Relaxed structures from a DFT study of SiF2 adsorbed on Si-terminated C54-TiSi2(111)

They can include metastable forms and reference structures, such as a clean host or a free molecule. Learned potentials proposed many of the starting structures, and made any amorphous part.

A slab (F2Si49Ti24), relaxed in rev-vdW-DF2 with the first 30 atoms held:
75
Lattice="11.8869 0 0 -3.2621 11.4608 0 0 0 22.5" pbc="T T F"
Si 0.07 2.651 6
Si 6.014 2.651 6
Si 2.945 6.471 6
Si 8.889 6.471 6
Si -0.123 10.292 6
Si 5.82 10.292 6
Si 3.042 1.896 6.934
Si 8.986 1.896 6.934
Si -0.026 5.716 6.934
Si 5.917 5.716 6.934
Si 2.849 9.536 6.934
Si 8.792 9.536 6.934
Ti 5.072 0.384 7.256
Ti 11.016 0.384 7.256
Ti 2.004 4.204 7.256
Ti 7.947 4.204 7.256
Ti -1.065 8.024 7.256
Ti 4.879 8.024 7.256
Ti -0.968 3.448 8.19
Ti 4.975 3.448 8.19
Ti 1.907 7.269 8.19
Ti 7.85 7.269 8.19
Ti -1.162 11.089 8.19
Ti 4.782 11.089 8.19
Si 1.062 1.936 8.512
Si 7.005 1.936 8.512
Si 3.937 5.757 8.512
Si 9.88 5.757 8.512
Si 0.868 9.577 8.512
Si 6.812 9.577 8.512
Si 0.907 5.052 9.44
Si 3.999 1.207 9.457
Si 9.93 1.203 9.455
Si 6.872 5.039 9.453
Si 3.8 8.85 9.457
Si -2.145 8.853 9.457
Si 2.897 3.451 9.72
Si 8.867 3.459 9.734
Si -0.151 7.287 9.736
Si 5.795 7.278 9.729
Si 2.732 11.094 9.736
Si 8.663 11.091 9.73
Si -0.053 2.709 10.52
Si 5.93 2.722 10.527
Si 2.822 6.51 10.531
Si 8.764 6.523 10.54
Si -0.242 10.333 10.543
Si 5.691 10.336 10.544
Ti 1.981 1.175 11.11
Ti 7.932 1.182 11.139
Ti -1.083 5.003 11.142
Ti 4.877 5.008 11.122
Ti 1.797 8.818 11.139
Ti 7.741 8.827 11.125
Ti 4.942 0.439 11.897
Ti 10.862 0.451 11.899
Ti 7.792 4.285 11.887
Ti -1.22 8.096 11.898
Ti 4.739 8.094 11.892
Ti 1.87 4.264 11.952
Si 3.833 2.722 12.188
Si 9.731 2.763 12.263
Si 0.72 6.574 12.253
Si 6.676 6.579 12.276
Si -2.335 10.398 12.257
Si 3.622 10.384 12.265
Si 0.155 2.611 12.859
Si 6.15 2.607 12.897
Si 9.011 6.44 12.899
Si 3.056 6.475 12.884
Si -0.007 10.286 12.905
Si 5.957 10.251 12.908
Si 2.478 3.53 14.23
F 2.28 2.153 15.056
F 3.202 4.417 15.369

A slab (F2Si49Ti24), relaxed in rev-vdW-DF2 with the first 30 atoms held:
75
Lattice="11.8869 0 0 -3.2621 11.4608 0 0 0 22.5" pbc="T T F"
Si 0.07 2.651 6
Si 6.014 2.651 6
Si 2.945 6.471 6
Si 8.889 6.471 6
Si -0.123 10.292 6
Si 5.82 10.292 6
Si 3.042 1.896 6.934
Si 8.986 1.896 6.934
Si -0.026 5.716 6.934
Si 5.917 5.716 6.934
Si 2.849 9.536 6.934
Si 8.792 9.536 6.934
Ti 5.072 0.384 7.256
Ti 11.016 0.384 7.256
Ti 2.004 4.204 7.256
Ti 7.947 4.204 7.256
Ti -1.065 8.024 7.256
Ti 4.879 8.024 7.256
Ti -0.968 3.448 8.19
Ti 4.975 3.448 8.19
Ti 1.907 7.269 8.19
Ti 7.85 7.269 8.19
Ti -1.162 11.089 8.19
Ti 4.782 11.089 8.19
Si 1.062 1.936 8.512
Si 7.005 1.936 8.512
Si 3.937 5.757 8.512
Si 9.88 5.757 8.512
Si 0.868 9.577 8.512
Si 6.812 9.577 8.512
Si 3.975 1.232 9.44
Si 9.941 1.219 9.453
Si 0.924 5.033 9.457
Si 6.868 5.03 9.457
Si -2.151 8.844 9.455
Si 3.806 8.848 9.457
Si 2.917 3.467 9.736
Si 8.864 3.458 9.73
Si -0.155 7.271 9.73
Si 5.801 7.274 9.736
Si 2.703 11.091 9.72
Si 8.674 11.1 9.734
Si -0.054 2.704 10.54
Si 5.89 2.69 10.531
Si 2.827 6.512 10.543
Si 8.76 6.516 10.544
Si -0.246 10.35 10.52
Si 5.737 10.363 10.527
Ti 1.986 1.183 11.141
Ti 7.946 1.188 11.122
Ti -1.077 5.007 11.125
Ti 4.866 4.999 11.139
Ti 1.788 8.815 11.109
Ti 7.739 8.823 11.139
Ti 10.861 0.466 11.887
Ti 1.849 4.277 11.898
Ti 7.808 4.275 11.892
Ti -1.218 8.093 11.899
Ti 4.749 8.079 11.897
Ti 4.939 0.444 11.953
Si 3.64 10.362 12.187
Si 3.789 2.755 12.253
Si 9.744 2.759 12.276
Si 0.734 6.578 12.257
Si 6.691 6.564 12.265
Si -2.348 10.404 12.263
Si 0.192 2.62 12.899
Si 6.125 2.655 12.884
Si 9.025 6.432 12.908
Si 3.061 6.465 12.905
Si 5.957 10.248 12.897
Si -0.036 10.252 12.859
Si 2.301 11.181 14.23
F 2.084 9.814 15.067
F 6.322 0.598 15.354

A slab (F2Si49Ti24), relaxed in rev-vdW-DF2 with the first 30 atoms held:
75
Lattice="11.8869 0 0 -3.2621 11.4608 0 0 0 22.5" pbc="T T F"
Si 0.07 2.651 6
Si 6.014 2.651 6
Si 2.945 6.471 6
Si 8.889 6.471 6
Si -0.123 10.292 6
Si 5.82 10.292 6
Si 3.042 1.896 6.934
Si 8.986 1.896 6.934
Si -0.026 5.716 6.934
Si 5.917 5.716 6.934
Si 2.849 9.536 6.934
Si 8.792 9.536 6.934
Ti 5.072 0.384 7.256
Ti 11.016 0.384 7.256
Ti 2.004 4.204 7.256
Ti 7.947 4.204 7.256
Ti -1.065 8.024 7.256
Ti 4.879 8.024 7.256
Ti -0.968 3.448 8.19
Ti 4.975 3.448 8.19
Ti 1.907 7.269 8.19
Ti 7.85 7.269 8.19
Ti -1.162 11.089 8.19
Ti 4.782 11.089 8.19
Si 1.062 1.936 8.512
Si 7.005 1.936 8.512
Si 3.937 5.757 8.512
Si 9.88 5.757 8.512
Si 0.868 9.577 8.512
Si 6.812 9.577 8.512
Si 0.907 5.053 9.44
Si 3.999 1.207 9.457
Si 9.93 1.204 9.455
Si 6.872 5.04 9.453
Si -2.145 8.854 9.457
Si 3.8 8.85 9.457
Si 2.897 3.451 9.72
Si 8.867 3.459 9.734
Si -0.151 7.287 9.736
Si 5.795 7.279 9.73
Si 2.732 11.094 9.736
Si 8.663 11.091 9.73
Si -0.052 2.71 10.52
Si 5.93 2.723 10.527
Si 2.822 6.511 10.53
Si 8.765 6.524 10.54
Si -0.242 10.333 10.543
Si 5.692 10.337 10.544
Ti 1.981 1.175 11.109
Ti 7.933 1.183 11.139
Ti -1.083 5.004 11.142
Ti 4.877 5.009 11.122
Ti 1.797 8.819 11.139
Ti 7.741 8.828 11.125
Ti 4.942 0.44 11.897
Ti 10.862 0.453 11.899
Ti 7.793 4.286 11.887
Ti -1.22 8.098 11.898
Ti 4.739 8.095 11.892
Ti 1.87 4.265 11.953
Si 3.833 2.722 12.188
Si 9.733 2.764 12.263
Si 0.72 6.576 12.253
Si 6.676 6.58 12.276
Si -2.334 10.399 12.257
Si 3.623 10.385 12.265
Si 0.158 2.612 12.859
Si 6.15 2.609 12.897
Si 9.011 6.441 12.899
Si 3.056 6.476 12.883
Si -0.007 10.286 12.905
Si 5.957 10.253 12.908
Si 2.495 3.544 14.23
F 2.278 2.178 15.069
F 3.254 4.422 15.354

A slab (F2Si49Ti24), relaxed in rev-vdW-DF2 with the first 30 atoms held:
75
Lattice="11.8869 0 0 -3.2621 11.4608 0 0 0 22.5" pbc="T T F"
Si 0.07 2.651 6
Si 6.014 2.651 6
Si 2.945 6.471 6
Si 8.889 6.471 6
Si -0.123 10.292 6
Si 5.82 10.292 6
Si 3.042 1.896 6.934
Si 8.986 1.896 6.934
Si -0.026 5.716 6.934
Si 5.917 5.716 6.934
Si 2.849 9.536 6.934
Si 8.792 9.536 6.934
Ti 5.072 0.384 7.256
Ti 11.016 0.384 7.256
Ti 2.004 4.204 7.256
Ti 7.947 4.204 7.256
Ti -1.065 8.024 7.256
Ti 4.879 8.024 7.256
Ti -0.968 3.448 8.19
Ti 4.975 3.448 8.19
Ti 1.907 7.269 8.19
Ti 7.85 7.269 8.19
Ti -1.162 11.089 8.19
Ti 4.782 11.089 8.19
Si 1.062 1.936 8.512
Si 7.005 1.936 8.512
Si 3.937 5.757 8.512
Si 9.88 5.757 8.512
Si 0.868 9.577 8.512
Si 6.812 9.577 8.512
Si 6.85 5.052 9.44
Si 3.986 1.204 9.455
Si 9.943 1.207 9.457
Si 0.929 5.04 9.453
Si -2.144 8.849 9.457
Si 3.798 8.853 9.457
Si 2.924 3.459 9.734
Si 8.84 3.451 9.72
Si -0.148 7.279 9.73
Si 5.792 7.287 9.736
Si 2.72 11.091 9.73
Si 8.675 11.094 9.736
Si -0.013 2.723 10.527
Si 5.891 2.709 10.52
Si 2.821 6.524 10.54
Si 8.764 6.509 10.531
Si -0.252 10.337 10.544
Si 5.702 10.332 10.543
Ti 1.989 1.183 11.139
Ti 7.925 1.174 11.109
Ti -1.067 5.009 11.122
Ti 4.86 5.003 11.141
Ti 1.798 8.828 11.125
Ti 7.741 8.819 11.139
Ti 10.886 0.439 11.897
Ti 4.919 0.452 11.899
Ti 1.849 4.286 11.887
Ti -1.204 8.095 11.892
Ti 4.724 8.097 11.898
Ti 7.813 4.265 11.953
Si 9.777 2.723 12.188
Si 3.789 2.763 12.262
Si 0.732 6.58 12.276
Si 6.663 6.575 12.254
Si -2.321 10.385 12.265
Si 3.609 10.398 12.258
Si 0.206 2.608 12.897
Si 6.101 2.61 12.859
Si 3.067 6.441 12.898
Si 8.998 6.478 12.884
Si 0.014 10.252 12.908
Si 5.936 10.286 12.905
Si 8.437 3.543 14.23
F 8.217 2.177 15.069
F 9.196 4.421 15.353
